Relaxed structures: P-4m2 HgCdTe2(112) [zincblende (110)] on I-42d AgAlSe2(101)

2 cells of HgCdTe2(112) on 3 of AgAlSe2(101), with [20-1] along [1-3-1]; the film is strained by −3.0% and −4.8% in the plane and +4.2% along its normal. The learned potential PET-MAD placed the film on the substrate, for up to three pairs of terminations. DFT then relaxed up to 6 Å on each side of the interface, with the rest of the substrate held and the rest of the film rigid, and the same atoms of each slab alone.

The interface (24 Ag, 24 Al, 20 Cd, 20 Hg, 48 Se and 40 Te atoms), relaxed in r2SCAN+rVV10:
176
Lattice="8.9642 6.2045 0 -8.9642 6.2045 0 0 0 57.6" pbc="T T F"
Se -2.108 2.917 7.047
Se 3.868 2.917 7.047
Se 0.88 9.122 7.047
Ag -0.241 1.438 7.643
Ag -3.229 7.642 7.643
Ag 2.747 7.642 7.643
Ag -0.334 4.197 8.42
Ag 5.642 4.197 8.42
Ag 2.654 10.402 8.42
Se -7.333 6.631 8.907
Se -1.357 6.631 8.907
Se 4.619 6.631 8.907
Al -2.907 2.38 9.191
Al 3.069 2.38 9.191
Al 0.081 8.584 9.191
Se -4.24 4.245 9.97
Se 1.736 4.245 9.97
Se -1.252 10.45 9.97
Al -2.987 6.187 10.614
Al 2.989 6.187 10.614
Al 0.001 12.392 10.614
Se -1.502 1.778 11.07
Se -4.49 7.982 11.07
Se 1.486 7.982 11.07
Ag 0 3.775 11.915
Ag -2.988 9.979 11.915
Ag 2.988 9.979 11.915
Se -7.688 5.686 12.57
Se -1.712 5.686 12.57
Se 4.264 5.686 12.57
Ag -5.976 7.597 13.225
Ag 0 7.597 13.225
Ag 5.976 7.597 13.225
Se -4.482 3.408 14.07
Se 1.494 3.408 14.07
Se -1.494 9.613 14.07
Al -2.988 5.214 14.534
Al 2.988 5.214 14.534
Al 0 11.418 14.534
Se -1.276 0.92 15.189
Se -4.264 7.125 15.189
Se 1.712 7.125 15.189
Al 0 2.831 15.843
Al -2.988 9.036 15.843
Al 2.988 9.036 15.843
Se -1.494 4.637 16.307
Se 4.482 4.637 16.307
Se 1.494 10.842 16.307
Ag -5.976 6.653 17.153
Ag 0 6.653 17.153
Ag 5.976 6.653 17.153
Se 1.276 2.359 17.807
Se -1.712 8.564 17.807
Se 4.264 8.564 17.807
Ag -2.988 4.27 18.462
Ag 2.988 4.27 18.462
Ag 0 10.475 18.462
Se -4.482 6.286 19.308
Se 1.494 6.286 19.308
Se 7.47 6.286 19.308
Al 0 1.887 19.771
Al -2.988 8.092 19.771
Al 2.988 8.092 19.771
Se -1.276 3.798 20.426
Se 4.7 3.798 20.426
Se 1.712 10.003 20.426
Al -5.976 5.709 21.081
Al 0 5.709 21.081
Al 5.976 5.709 21.081
Se 1.494 1.311 21.544
Se -1.494 7.515 21.544
Se 4.482 7.515 21.544
Ag 2.948 3.347 22.349
Ag 0.127 9.422 22.475
Ag -2.757 3.163 22.554
Se -4.681 5.074 23.001
Se 7.354 5.233 22.971
Se 1.195 5.174 23.068
Ag 2.668 7.287 23.458
Ag -3.072 7.034 23.604
Ag -0.002 0.989 23.742
Se -4.388 9.194 24.378
Se 1.519 9.283 24.735
Al 5.929 4.918 24.847
Se -1.485 2.901 24.879
Al -5.917 4.967 25.038
Al 0.03 4.771 25.126
Se 4.493 6.721 25.347
Se -1.349 6.689 25.599
Se -7.206 6.813 25.704
Al 3.109 2.526 26.176
Al -3.38 2.382 26.31
Al -0.16 8.723 26.321
Se -1.694 10.483 26.714
Se 1.693 4.368 26.792
Se -4.516 4.388 26.896
Cd -2.546 6.111 28.003
Hg 2.655 6.446 28.393
Te -4.37 8.253 28.387
Te 0.023 1.748 28.66
Te 0.213 7.729 28.713
Te 5.157 7.482 28.779
Cd 7.413 5.75 28.925
Hg -6.561 6.754 29.258
Te -2.007 5.032 30.724
Te 2.321 4.862 30.939
Hg -3.872 3.018 30.995
Cd 0.08 3.13 31.047
Te -6.26 4.666 31.032
Cd 0.482 9.255 31.034
Hg 4.47 3.225 31.132
Te -1.949 10.594 31.253
Te 0.282 1.588 33.406
Cd -6.448 6.147 33.413
Cd 2.516 6.147 33.413
Hg -1.984 6.154 33.396
Hg 6.98 6.154 33.396
Te -4.23 7.815 33.409
Te 0.282 7.793 33.406
Te 4.734 7.815 33.409
Cd -4.22 3.045 35.821
Hg 0.244 3.052 35.804
Te -6.454 4.691 35.815
Te -2.002 4.712 35.818
Te 2.51 4.691 35.815
Cd -4.22 9.249 35.821
Hg 0.244 9.256 35.804
Te -2.002 10.917 35.818
Te 0.226 1.61 38.226
Cd -1.992 6.147 38.229
Cd 6.972 6.147 38.229
Hg -6.492 6.154 38.213
Hg 2.473 6.154 38.213
Te -4.226 7.793 38.223
Te 0.226 7.815 38.226
Te 4.738 7.793 38.223
Cd 0.236 3.045 40.638
Hg -4.263 3.052 40.621
Te -6.51 4.712 40.635
Te -1.998 4.691 40.631
Te 2.455 4.712 40.635
Cd 0.236 9.249 40.638
Hg -4.263 9.256 40.621
Te -1.998 10.895 40.631
Te 0.23 1.588 43.04
Cd -6.499 6.147 43.046
Cd 2.465 6.147 43.046
Hg -2.035 6.154 43.03
Hg 6.929 6.154 43.03
Te -4.281 7.815 43.043
Te 0.23 7.793 43.04
Te 4.683 7.815 43.043
Hg 0.193 3.052 45.438
Te -6.505 4.691 45.448
Te 2.459 4.691 45.448
Hg 0.193 9.256 45.438
Cd -4.271 3.045 45.455
Te -2.053 4.712 45.451
Cd -4.271 9.249 45.455
Te -2.053 10.917 45.451
Te 0.23 1.513 47.776
Te -4.307 7.715 47.783
Te 0.23 7.718 47.776
Te 4.657 7.715 47.783
Cd -2.033 6.089 47.938
Cd 6.931 6.089 47.938
Hg -6.532 5.927 47.987
Hg 2.433 5.927 47.987
Hg -4.234 3.518 49.652
Cd 0.197 3.512 49.656
Hg 4.73 3.518 49.652
Cd 0.197 9.717 49.656
Te -2.014 4.912 50.496
Te 6.95 4.912 50.496
Te -6.514 4.844 50.554
Te 2.45 4.844 50.554

The strained slab of P-4m2 HgCdTe2(112) [zincblende (110)] alone (20 Cd, 20 Hg and 40 Te atoms), relaxed in r2SCAN+rVV10:
80
Lattice="8.9642 6.2045 0 -8.9642 6.2045 0 0 0 35.84" pbc="T T F"
Te -4.232 7.909 6.802
Te 4.733 7.909 6.801
Te 0.256 1.777 6.862
Te 0.255 7.982 6.861
Hg -6.495 6.601 7.726
Cd -1.973 6.609 7.698
Hg 2.469 6.601 7.725
Cd 6.992 6.609 7.698
Hg -4.197 9.033 9.335
Hg 4.767 9.032 9.335
Cd 0.277 2.963 9.405
Cd 0.277 9.167 9.405
Te -6.418 4.597 9.59
Te -1.988 4.606 9.572
Te 2.546 4.598 9.589
Te -1.987 10.81 9.572
Te 0.296 1.587 11.899
Cd -6.434 6.146 11.906
Cd 2.53 6.146 11.906
Hg -1.969 6.153 11.889
Hg 6.995 6.153 11.889
Te -4.216 7.814 11.902
Te 0.296 7.792 11.899
Te 4.749 7.814 11.902
Cd -4.206 3.044 14.314
Hg 0.259 3.051 14.298
Te -6.44 4.69 14.307
Te -1.987 4.712 14.311
Te 2.524 4.69 14.307
Cd -4.206 9.248 14.314
Hg 0.259 9.255 14.298
Te -1.987 10.916 14.311
Te 0.241 1.609 16.719
Cd -1.977 6.146 16.722
Cd 6.987 6.146 16.722
Hg -6.477 6.153 16.706
Hg 2.487 6.153 16.706
Te -4.212 7.792 16.716
Te 0.241 7.814 16.719
Te 4.753 7.792 16.716
Cd 0.251 3.044 19.131
Hg -4.249 3.051 19.114
Te -6.495 4.712 19.128
Te -1.983 4.69 19.124
Te 2.469 4.712 19.128
Cd 0.251 9.248 19.131
Hg -4.249 9.255 19.114
Te -1.983 10.894 19.124
Te 0.245 1.587 21.533
Cd -6.485 6.146 21.539
Cd 2.479 6.146 21.539
Hg -2.02 6.153 21.523
Hg 6.944 6.153 21.523
Te -4.267 7.814 21.536
Te 0.245 7.792 21.533
Te 4.698 7.814 21.536
Cd -4.257 3.044 23.948
Hg 0.208 3.051 23.931
Te -6.491 4.69 23.941
Te -2.038 4.712 23.945
Te 2.473 4.69 23.941
Cd -4.257 9.248 23.948
Hg 0.208 9.255 23.931
Te -2.038 10.916 23.945
Te 0.245 1.513 26.269
Te -4.292 7.714 26.276
Te 0.245 7.717 26.269
Te 4.672 7.714 26.276
Cd -2.018 6.088 26.431
Cd 6.946 6.088 26.431
Hg -6.517 5.927 26.48
Hg 2.447 5.927 26.48
Hg -4.22 3.517 28.145
Cd 0.212 3.512 28.149
Hg 4.744 3.517 28.145
Cd 0.212 9.716 28.149
Te -6.499 4.843 29.047
Te 2.465 4.843 29.047
Te -1.999 4.911 28.989
Te 6.965 4.911 28.989
